Relaxed structures: I4/mcm CuAl2(101) on Fm-3m Rh2P(100)

4 cells of CuAl2(101) on 6 of Rh2P(100), with [10-1] along [011]; the film is strained by +1.4% and −2.6% in the plane and +0.8% along its normal. The learned potential PET-MAD placed the film on the substrate, for up to three pairs of terminations. DFT then relaxed up to 6 Å on each side of the interface, with the rest of the substrate held and the rest of the film rigid, and the same atoms of each slab alone.

The interface (56 Al, 28 Cu, 30 P and 60 Rh atoms), relaxed in r2SCAN+rVV10:
174
Lattice="7.7754 0 0 0 11.663 0 0 0 40.32" pbc="T T F"
P 1.945 1.945 7.307
P 5.832 1.945 7.307
P 1.945 5.833 7.307
P 5.832 5.833 7.307
P 1.945 9.72 7.307
P 5.832 9.72 7.307
Rh 1.946 0.001 8.516
Rh 5.834 0.001 8.516
Rh 0.001 1.944 8.516
Rh 3.889 1.944 8.516
Rh 1.946 3.889 8.516
Rh 5.834 3.889 8.516
Rh 0.001 5.831 8.516
Rh 3.889 5.831 8.516
Rh 1.946 7.776 8.516
Rh 5.834 7.776 8.516
Rh 0.001 9.719 8.516
Rh 3.889 9.719 8.516
P 0.001 0 9.901
P 3.888 0 9.901
P 0.001 3.888 9.901
P 3.888 3.888 9.901
P 0.001 7.776 9.901
P 3.888 7.776 9.901
Rh 1.943 -0.001 11.263
Rh 5.831 -0.001 11.263
Rh 0 1.943 11.263
Rh 3.888 1.943 11.263
Rh 1.943 3.887 11.263
Rh 5.831 3.887 11.263
Rh 0 5.83 11.263
Rh 3.888 5.83 11.263
Rh 1.943 7.774 11.263
Rh 5.831 7.774 11.263
Rh 0 9.718 11.263
Rh 3.888 9.718 11.263
P 1.944 1.944 12.626
P 5.832 1.944 12.626
P 1.944 5.832 12.626
P 5.832 5.832 12.626
P 1.944 9.719 12.626
P 5.832 9.719 12.626
Rh 1.944 0 14
Rh 5.832 0 14
Rh 0 1.944 14
Rh 3.888 1.944 14
Rh 1.944 3.888 14
Rh 5.832 3.888 14
Rh 0 5.832 14
Rh 3.888 5.832 14
Rh 1.944 7.775 14
Rh 5.832 7.775 14
Rh 0 9.719 14
Rh 3.888 9.719 14
P 0.011 0.005 15.359
P 3.882 0.008 15.357
P 0.002 3.886 15.369
P 3.892 3.889 15.365
P 3.894 7.763 15.357
P 7.772 7.769 15.359
Rh 1.952 0 16.75
Rh 5.834 0.003 16.715
Rh 3.887 1.948 16.737
Rh 1.945 3.886 16.743
Rh 5.843 3.883 16.749
Rh 3.905 5.825 16.748
Rh 1.948 7.767 16.726
Rh 5.835 7.771 16.735
Rh 0.01 9.718 16.702
Rh 3.888 9.714 16.712
Rh 0.014 1.939 16.774
Rh 7.769 5.83 16.769
P 5.851 1.924 18.11
P 1.939 5.837 18.103
P 1.96 9.693 18.111
P 5.829 9.741 18.075
P 1.938 1.945 18.158
P 5.855 5.82 18.163
Rh 0.007 9.701 19.401
Rh 3.907 9.728 19.45
Rh 3.902 1.89 19.473
Rh 1.947 3.895 19.503
Rh 5.849 3.853 19.513
Rh 3.869 5.851 19.483
Rh 1.951 7.767 19.473
Rh 5.861 7.8 19.467
Rh 1.957 11.639 19.495
Rh 5.859 11.652 19.454
Rh 0.008 1.915 19.598
Rh 0.054 5.841 19.583
Al 3.927 3.847 20.977
Al 3.9 7.897 21.027
Al 0 11.55 21.04
Al 7.751 3.877 21.111
Al 5.764 5.901 21.062
Al 0.044 7.845 21.085
Al 3.943 11.546 21.056
Al 1.984 1.86 21.219
Cu 1.89 9.766 21.314
Cu 5.763 1.81 21.431
Cu 5.905 9.673 21.355
Cu 2.108 5.886 21.499
Al 2.159 8.216 23.118
Cu 0.025 9.638 23.09
Al 6.01 11.471 23.111
Cu 3.907 1.106 23.231
Cu 4.042 6.473 23.183
Al 2.716 3.333 23.277
Al 6.68 5.816 23.371
Cu 0.2 3.743 23.516
Al 1.721 11.542 23.457
Al 5.413 8.666 23.629
Al 5.678 2.885 23.733
Al 1.648 5.761 23.999
Al 0.231 1.665 24.906
Al 3.971 10.628 24.913
Al 0.031 7.772 24.966
Al 4.16 4.715 25.06
Cu 1.673 9.632 25.18
Cu 5.559 0.875 25.284
Cu 5.523 6.758 25.286
Cu 1.673 3.739 25.401
Al 7.111 10.557 25.524
Al 3.231 1.776 25.591
Al 3.224 7.636 25.568
Al 7.106 4.664 25.724
Al 5.562 2.861 26.847
Al 1.674 5.777 26.847
Al 5.562 8.692 26.847
Al 1.674 11.608 26.847
Cu 7.094 0.864 27.177
Cu 3.206 3.779 27.177
Cu 7.094 6.695 27.177
Cu 3.206 9.611 27.177
Al 0.847 2.866 27.51
Al 4.734 5.782 27.51
Al 0.847 8.698 27.51
Al 4.734 11.614 27.51
Al 3.196 1.792 28.724
Al 7.083 4.708 28.724
Al 3.196 7.624 28.724
Al 7.083 10.54 28.724
Cu 0.848 0.86 29.043
Cu 4.735 3.776 29.043
Cu 0.848 6.691 29.043
Cu 4.735 9.607 29.043
Al 6.265 1.783 29.398
Al 2.377 4.698 29.398
Al 6.265 7.614 29.398
Al 2.377 10.53 29.398
Al 0.812 2.834 30.59
Al 4.699 5.75 30.59
Al 0.812 8.666 30.59
Al 4.699 11.581 30.59
Cu 2.402 0.886 30.918
Cu 6.29 3.802 30.918
Cu 2.402 6.718 30.918
Cu 6.29 9.633 30.918
Al 3.982 2.859 31.288
Al 0.095 5.775 31.288
Al 3.982 8.691 31.288
Al 0.095 11.606 31.288
Al 6.336 1.889 32.523
Al 2.448 4.805 32.523
Al 6.336 7.721 32.523
Al 2.448 10.636 32.523
Cu 4.037 0.86 32.872
Cu 0.149 3.776 32.872
Cu 4.037 6.692 32.872
Cu 0.149 9.607 32.872
Al 1.936 2.143 33.052
Al 5.824 5.059 33.052
Al 1.936 7.975 33.052
Al 5.824 10.891 33.052

The strained slab of I4/mcm CuAl2(101) alone (56 Al and 28 Cu atoms), relaxed in r2SCAN+rVV10:
84
Lattice="7.7754 0 0 0 11.663 0 0 0 25.6" pbc="T T F"
Al 4.638 2.106 6.87
Al 0.751 5.022 6.87
Al 4.638 7.938 6.87
Al 0.751 10.853 6.87
Cu 2.506 0.874 7.126
Cu 6.394 3.79 7.126
Cu 2.506 6.706 7.126
Cu 6.394 9.622 7.126
Al 0.209 1.886 7.464
Al 4.096 4.801 7.464
Al 0.209 7.717 7.464
Al 4.096 10.633 7.464
Al 2.565 2.887 8.676
Al 6.452 5.803 8.676
Al 2.565 8.719 8.676
Al 6.452 11.634 8.676
Cu 4.112 0.895 9.064
Cu 0.225 3.811 9.064
Cu 4.112 6.726 9.064
Cu 0.225 9.642 9.064
Al 5.679 2.861 9.367
Al 1.791 5.777 9.367
Al 5.679 8.693 9.367
Al 1.791 11.608 9.367
Al 0.22 1.788 10.562
Al 4.108 4.704 10.562
Al 0.22 7.62 10.562
Al 4.108 10.535 10.562
Cu 5.644 0.867 10.932
Cu 1.756 3.782 10.932
Cu 5.644 6.698 10.932
Cu 1.756 9.614 10.932
Al 3.281 1.793 11.236
Al 7.169 4.709 11.236
Al 3.281 7.625 11.236
Al 7.169 10.54 11.236
Al 5.623 2.866 12.472
Al 1.735 5.782 12.472
Al 5.623 8.698 12.472
Al 1.735 11.613 12.472
Cu 7.155 0.869 12.802
Cu 3.267 3.785 12.802
Cu 7.155 6.7 12.802
Cu 3.267 9.616 12.802
Al 0.908 2.872 13.135
Al 4.795 5.788 13.135
Al 0.908 8.703 13.135
Al 4.795 11.619 13.135
Al 3.257 1.798 14.349
Al 7.144 4.714 14.349
Al 3.257 7.629 14.349
Al 7.144 10.545 14.349
Cu 0.909 0.865 14.668
Cu 4.796 3.781 14.668
Cu 0.909 6.697 14.668
Cu 4.796 9.613 14.668
Al 6.326 1.788 15.023
Al 2.439 4.704 15.023
Al 6.326 7.619 15.023
Al 2.439 10.535 15.023
Al 0.873 2.84 16.215
Al 4.761 5.755 16.215
Al 0.873 8.671 16.215
Al 4.761 11.587 16.215
Cu 2.463 0.891 16.543
Cu 6.351 3.807 16.543
Cu 2.463 6.723 16.543
Cu 6.351 9.639 16.543
Al 4.043 2.864 16.913
Al 0.156 5.78 16.913
Al 4.043 8.696 16.913
Al 0.156 11.612 16.913
Al 6.397 1.895 18.148
Al 2.509 4.81 18.148
Al 6.397 7.726 18.148
Al 2.509 10.642 18.148
Cu 4.098 0.866 18.497
Cu 0.21 3.781 18.497
Cu 4.098 6.697 18.497
Cu 0.21 9.613 18.497
Al 1.998 2.149 18.677
Al 5.885 5.065 18.677
Al 1.998 7.98 18.677
Al 5.885 10.896 18.677
